Relaxed structures from a DFT study of SiMe3(NMe2) adsorbed on Si(111), with one H on each top Si atom

They can include metastable forms and reference structures, such as a clean host or a free molecule. Learned potentials proposed many of the starting structures, and made any amorphous part.

A slab (C5H33NSi55), relaxed in r2SCAN+rVV10 with the first 27 atoms held:
94
Lattice="11.531 0 0 -5.7655 9.9862 0 0 0 31" pbc="T T F"
H 1.922 1.11 5
H 5.766 1.11 5
H 9.609 1.11 5
H 0 4.438 5
H 3.844 4.438 5
H 7.687 4.438 5
H -1.922 7.767 5
H 1.922 7.767 5
H 5.766 7.767 5
Si 1.922 1.11 6.496
Si 5.766 1.11 6.496
Si 9.609 1.11 6.496
Si 0 4.438 6.496
Si 3.844 4.438 6.496
Si 7.687 4.438 6.496
Si -1.922 7.767 6.496
Si 1.922 7.767 6.496
Si 5.766 7.767 6.496
Si 0 0 7.28
Si 3.844 0 7.28
Si 7.687 0 7.28
Si -1.922 3.329 7.28
Si 1.922 3.329 7.28
Si 5.766 3.329 7.28
Si -3.844 6.657 7.28
Si 0 6.657 7.28
Si 3.844 6.657 7.28
Si 7.689 0 9.627
Si -1.92 3.327 9.629
Si 1.921 3.329 9.63
Si 5.765 3.327 9.628
Si -3.844 6.657 9.63
Si 0.002 6.657 9.628
Si 3.845 6.657 9.63
Si -5.764 9.984 9.631
Si -1.926 9.985 9.628
Si 0.001 2.217 10.419
Si 3.843 2.217 10.414
Si 7.688 2.218 10.413
Si -1.919 5.547 10.412
Si 1.924 5.548 10.42
Si 5.766 5.544 10.415
Si -3.844 8.874 10.427
Si 0 8.878 10.406
Si 3.844 8.876 10.417
Si 0.001 2.217 12.772
Si 3.843 2.216 12.765
Si 7.689 2.218 12.763
Si -1.916 5.546 12.762
Si 1.924 5.55 12.773
Si 5.767 5.546 12.766
Si -3.849 8.868 12.783
Si -0.001 8.88 12.752
Si 3.847 8.874 12.768
Si 1.924 1.105 13.534
Si 5.767 1.109 13.525
Si 9.608 1.107 13.529
Si 0.003 4.437 13.531
Si 3.846 4.434 13.529
Si 7.694 4.438 13.522
Si -1.913 7.764 13.525
Si 1.917 7.775 13.521
Si 5.759 7.756 13.544
H 1.931 1.118 15.031
H 5.767 1.104 15.021
H 9.597 1.115 15.025
H -0.002 4.44 15.028
H 3.847 4.422 15.025
H 7.712 4.434 15.018
H 5.724 7.711 15.041
H -1.88 7.757 15.02
H 1.894 7.796 15.015
H -3.867 8.42 16.353
H 5.666 9.741 16.441
H 3.283 6.547 16.468
H 5.985 4.906 16.616
H -3.773 6.881 17.212
C -4.159 7.899 17.275
N 5.932 7.899 17.409
H 4.3 9.221 17.433
C 5.39 9.24 17.379
C 3.31 6.611 17.558
C 5.888 4.992 17.701
H 2.753 7.503 17.855
H 5.275 4.154 18.044
H 2.77 5.747 17.954
H 6.88 4.868 18.139
H -3.652 8.41 18.109
Si 5.072 6.602 18.177
H 5.763 9.867 18.204
C 5.058 6.764 20.046
H 4.588 7.701 20.357
H 4.503 5.947 20.515
H 6.072 6.752 20.453

A slab (C5H33NSi55), relaxed in r2SCAN+rVV10 with the first 27 atoms held:
94
Lattice="11.531 0 0 -5.7655 9.9862 0 0 0 31" pbc="T T F"
H 1.922 1.11 5
H 5.766 1.11 5
H 9.609 1.11 5
H 0 4.438 5
H 3.844 4.438 5
H 7.687 4.438 5
H -1.922 7.767 5
H 1.922 7.767 5
H 5.766 7.767 5
Si 1.922 1.11 6.496
Si 5.766 1.11 6.496
Si 9.609 1.11 6.496
Si 0 4.438 6.496
Si 3.844 4.438 6.496
Si 7.687 4.438 6.496
Si -1.922 7.767 6.496
Si 1.922 7.767 6.496
Si 5.766 7.767 6.496
Si 0 0 7.28
Si 3.844 0 7.28
Si 7.687 0 7.28
Si -1.922 3.329 7.28
Si 1.922 3.329 7.28
Si 5.766 3.329 7.28
Si -3.844 6.657 7.28
Si 0 6.657 7.28
Si 3.844 6.657 7.28
Si 0 -0.001 9.629
Si 3.845 0 9.629
Si -1.921 3.328 9.629
Si 1.922 3.327 9.631
Si 5.766 3.328 9.629
Si -3.842 6.657 9.626
Si 0.001 6.656 9.629
Si 3.843 6.655 9.629
Si 1.922 9.985 9.629
Si 0 2.217 10.418
Si 3.845 2.218 10.419
Si 7.688 2.218 10.415
Si -1.922 5.547 10.413
Si 1.923 5.546 10.42
Si 5.769 5.548 10.411
Si -3.842 8.875 10.413
Si 0.001 8.875 10.417
Si 3.844 8.874 10.414
Si 0 2.216 12.77
Si 3.846 2.218 12.771
Si 7.687 2.217 12.766
Si -1.92 5.547 12.762
Si 1.922 5.545 12.773
Si 5.771 5.549 12.76
Si -3.841 8.875 12.762
Si 0.002 8.874 12.769
Si 3.844 8.871 12.765
Si 1.923 1.106 13.526
Si 5.768 1.107 13.532
Si 9.608 1.104 13.525
Si -0.003 4.434 13.528
Si 3.853 4.44 13.524
Si 7.691 4.437 13.527
Si -1.921 7.765 13.528
Si 1.923 7.764 13.533
Si 5.769 7.766 13.527
H 1.919 1.097 15.017
H 5.775 1.105 15.028
H 9.598 1.094 15.02
H -0.02 4.434 15.02
H 7.69 4.438 15.024
H 3.88 4.455 15.017
H -1.923 7.764 15.024
H 1.925 7.769 15.03
H 5.77 7.765 15.024
H 3.579 2.309 16.283
H 1.87 5.151 16.319
H -0.037 0.615 16.753
H -1.303 2.7 16.769
H 1.608 0.588 17.389
N 0.69 2.479 17.393
C 3.62 2.461 17.363
H -0.568 4.163 17.425
C 2.019 5.092 17.399
C 0.623 1.035 17.522
C -0.622 3.08 17.541
H 4.503 3.069 17.577
H 2.96 5.597 17.631
H 3.775 1.489 17.834
H 1.221 5.662 17.881
Si 2.086 3.322 17.998
H 0.23 0.714 18.501
H -1.082 2.861 18.518
C 2.145 3.337 19.874
H 3.024 3.872 20.242
H 2.185 2.323 20.279
H 1.263 3.827 20.295

A slab (C5H33NSi55), relaxed in r2SCAN+rVV10 with the first 27 atoms held:
94
Lattice="11.531 0 0 -5.7655 9.9862 0 0 0 31" pbc="T T F"
H 1.922 1.11 5
H 5.766 1.11 5
H 9.609 1.11 5
H 0 4.438 5
H 3.844 4.438 5
H 7.687 4.438 5
H -1.922 7.767 5
H 1.922 7.767 5
H 5.766 7.767 5
Si 1.922 1.11 6.496
Si 5.766 1.11 6.496
Si 9.609 1.11 6.496
Si 0 4.438 6.496
Si 3.844 4.438 6.496
Si 7.687 4.438 6.496
Si -1.922 7.767 6.496
Si 1.922 7.767 6.496
Si 5.766 7.767 6.496
Si 0 0 7.28
Si 3.844 0 7.28
Si 7.687 0 7.28
Si -1.922 3.329 7.28
Si 1.922 3.329 7.28
Si 5.766 3.329 7.28
Si -3.844 6.657 7.28
Si 0 6.657 7.28
Si 3.844 6.657 7.28
Si 0 0.002 9.63
Si 3.842 0.001 9.626
Si 7.689 0.001 9.628
Si -1.92 3.33 9.629
Si 1.923 3.332 9.631
Si 5.766 3.331 9.63
Si 0.002 6.657 9.628
Si 3.845 6.657 9.632
Si 7.685 6.658 9.629
Si 0.002 2.221 10.42
Si 3.845 2.218 10.414
Si 7.69 2.22 10.413
Si 1.924 5.55 10.423
Si 5.766 5.548 10.426
Si -1.921 5.551 10.41
Si -3.843 8.878 10.414
Si -0.001 8.878 10.407
Si 3.845 8.877 10.418
Si 0.003 2.223 12.773
Si 3.846 2.222 12.763
Si 7.692 2.22 12.763
Si 1.928 5.549 12.777
Si 5.763 5.545 12.782
Si -1.921 5.552 12.758
Si -3.843 8.88 12.764
Si -0.003 8.88 12.754
Si 3.844 8.879 12.771
Si 1.928 1.111 13.53
Si 5.77 1.11 13.52
Si 9.612 1.112 13.531
Si -0.002 4.446 13.527
Si 3.844 4.431 13.547
Si 7.695 4.438 13.527
Si -1.92 7.77 13.524
Si 1.914 7.775 13.524
Si 5.769 7.77 13.532
H 1.932 1.106 15.027
H 5.782 1.1 15.016
H 9.608 1.113 15.028
H 3.833 4.382 15.045
H 7.719 4.429 15.022
H -0.021 4.457 15.022
H -1.915 7.77 15.02
H 1.885 7.804 15.018
H 5.78 7.789 15.028
H 3.645 6.55 16.179
H 5.761 5.426 16.326
H 1.453 3.354 16.611
H 4.234 1.855 16.723
H 2.266 5.985 17.125
C 3.347 6.132 17.151
C 5.471 5.041 17.314
N 4.035 4.883 17.385
H 5.977 4.085 17.455
C 1.521 3.432 17.698
C 4.208 1.998 17.806
H 3.576 6.895 17.911
H 0.906 4.277 18.015
H 1.073 2.529 18.122
H 5.857 5.748 18.064
H 3.694 1.137 18.241
H 5.237 1.976 18.172
Si 3.301 3.57 18.247
C 3.358 3.814 20.105
H 2.831 4.725 20.399
H 4.388 3.9 20.461
H 2.895 2.978 20.636

A slab (C5H33NSi55), relaxed in r2SCAN+rVV10 with the first 27 atoms held:
94
Lattice="11.531 0 0 -5.7655 9.9862 0 0 0 31" pbc="T T F"
H 1.922 1.11 5
H 5.766 1.11 5
H 9.609 1.11 5
H 0 4.438 5
H 3.844 4.438 5
H 7.687 4.438 5
H -1.922 7.767 5
H 1.922 7.767 5
H 5.766 7.767 5
Si 1.922 1.11 6.496
Si 5.766 1.11 6.496
Si 9.609 1.11 6.496
Si 0 4.438 6.496
Si 3.844 4.438 6.496
Si 7.687 4.438 6.496
Si -1.922 7.767 6.496
Si 1.922 7.767 6.496
Si 5.766 7.767 6.496
Si 0 0 7.28
Si 3.844 0 7.28
Si 7.687 0 7.28
Si -1.922 3.329 7.28
Si 1.922 3.329 7.28
Si 5.766 3.329 7.28
Si -3.844 6.657 7.28
Si 0 6.657 7.28
Si 3.844 6.657 7.28
Si 0 0 9.629
Si 3.844 0.001 9.63
Si 7.688 0 9.63
Si -1.922 3.329 9.628
Si 1.923 3.328 9.63
Si 5.764 3.328 9.631
Si -3.843 6.657 9.627
Si 0.001 6.658 9.627
Si 3.844 6.657 9.629
Si 0 2.22 10.415
Si 3.843 2.218 10.423
Si 7.688 2.22 10.416
Si -1.92 5.549 10.412
Si 1.922 5.548 10.416
Si 5.767 5.548 10.414
Si -3.843 8.875 10.413
Si 0.001 8.876 10.416
Si 3.844 8.876 10.418
Si -0.002 2.221 12.766
Si 3.843 2.219 12.778
Si 7.688 2.22 12.767
Si 1.924 5.547 12.767
Si 5.767 5.548 12.764
Si -1.918 5.551 12.761
Si -3.843 8.873 12.763
Si 0.002 8.878 12.767
Si 3.844 8.876 12.771
Si 1.916 1.104 13.526
Si 5.769 1.11 13.53
Si 9.61 1.11 13.531
Si 0.001 4.44 13.529
Si 3.848 4.441 13.527
Si 7.693 4.441 13.522
Si -1.92 7.768 13.529
Si 1.922 7.766 13.53
Si 5.768 7.765 13.53
H 1.893 1.085 15.019
H 5.781 1.103 15.022
H 9.61 1.113 15.028
H -0.007 4.443 15.025
H 3.856 4.454 15.018
H 7.705 4.45 15.018
H -1.922 7.765 15.025
H 1.921 7.765 15.027
H 5.771 7.763 15.027
H 2.183 3.251 16.252
H 3.904 0.449 16.433
H 7.079 2.817 16.736
H 5.889 4.952 16.692
C 2.169 3.209 17.343
H 6.294 1.396 17.428
N 5.104 3.128 17.381
H 4.26 5.054 17.362
C 3.71 0.555 17.503
C 6.394 2.478 17.523
C 5.23 4.57 17.483
H 1.27 2.661 17.64
H 2.74 0.096 17.71
H 2.061 4.229 17.717
Si 3.685 2.351 18.022
H -1.302 9.962 18.041
H 5.656 4.892 18.447
H 6.874 2.695 18.491
C 3.62 2.438 19.896
H 3.596 3.474 20.244
H 2.731 1.939 20.289
H 4.492 1.958 20.348
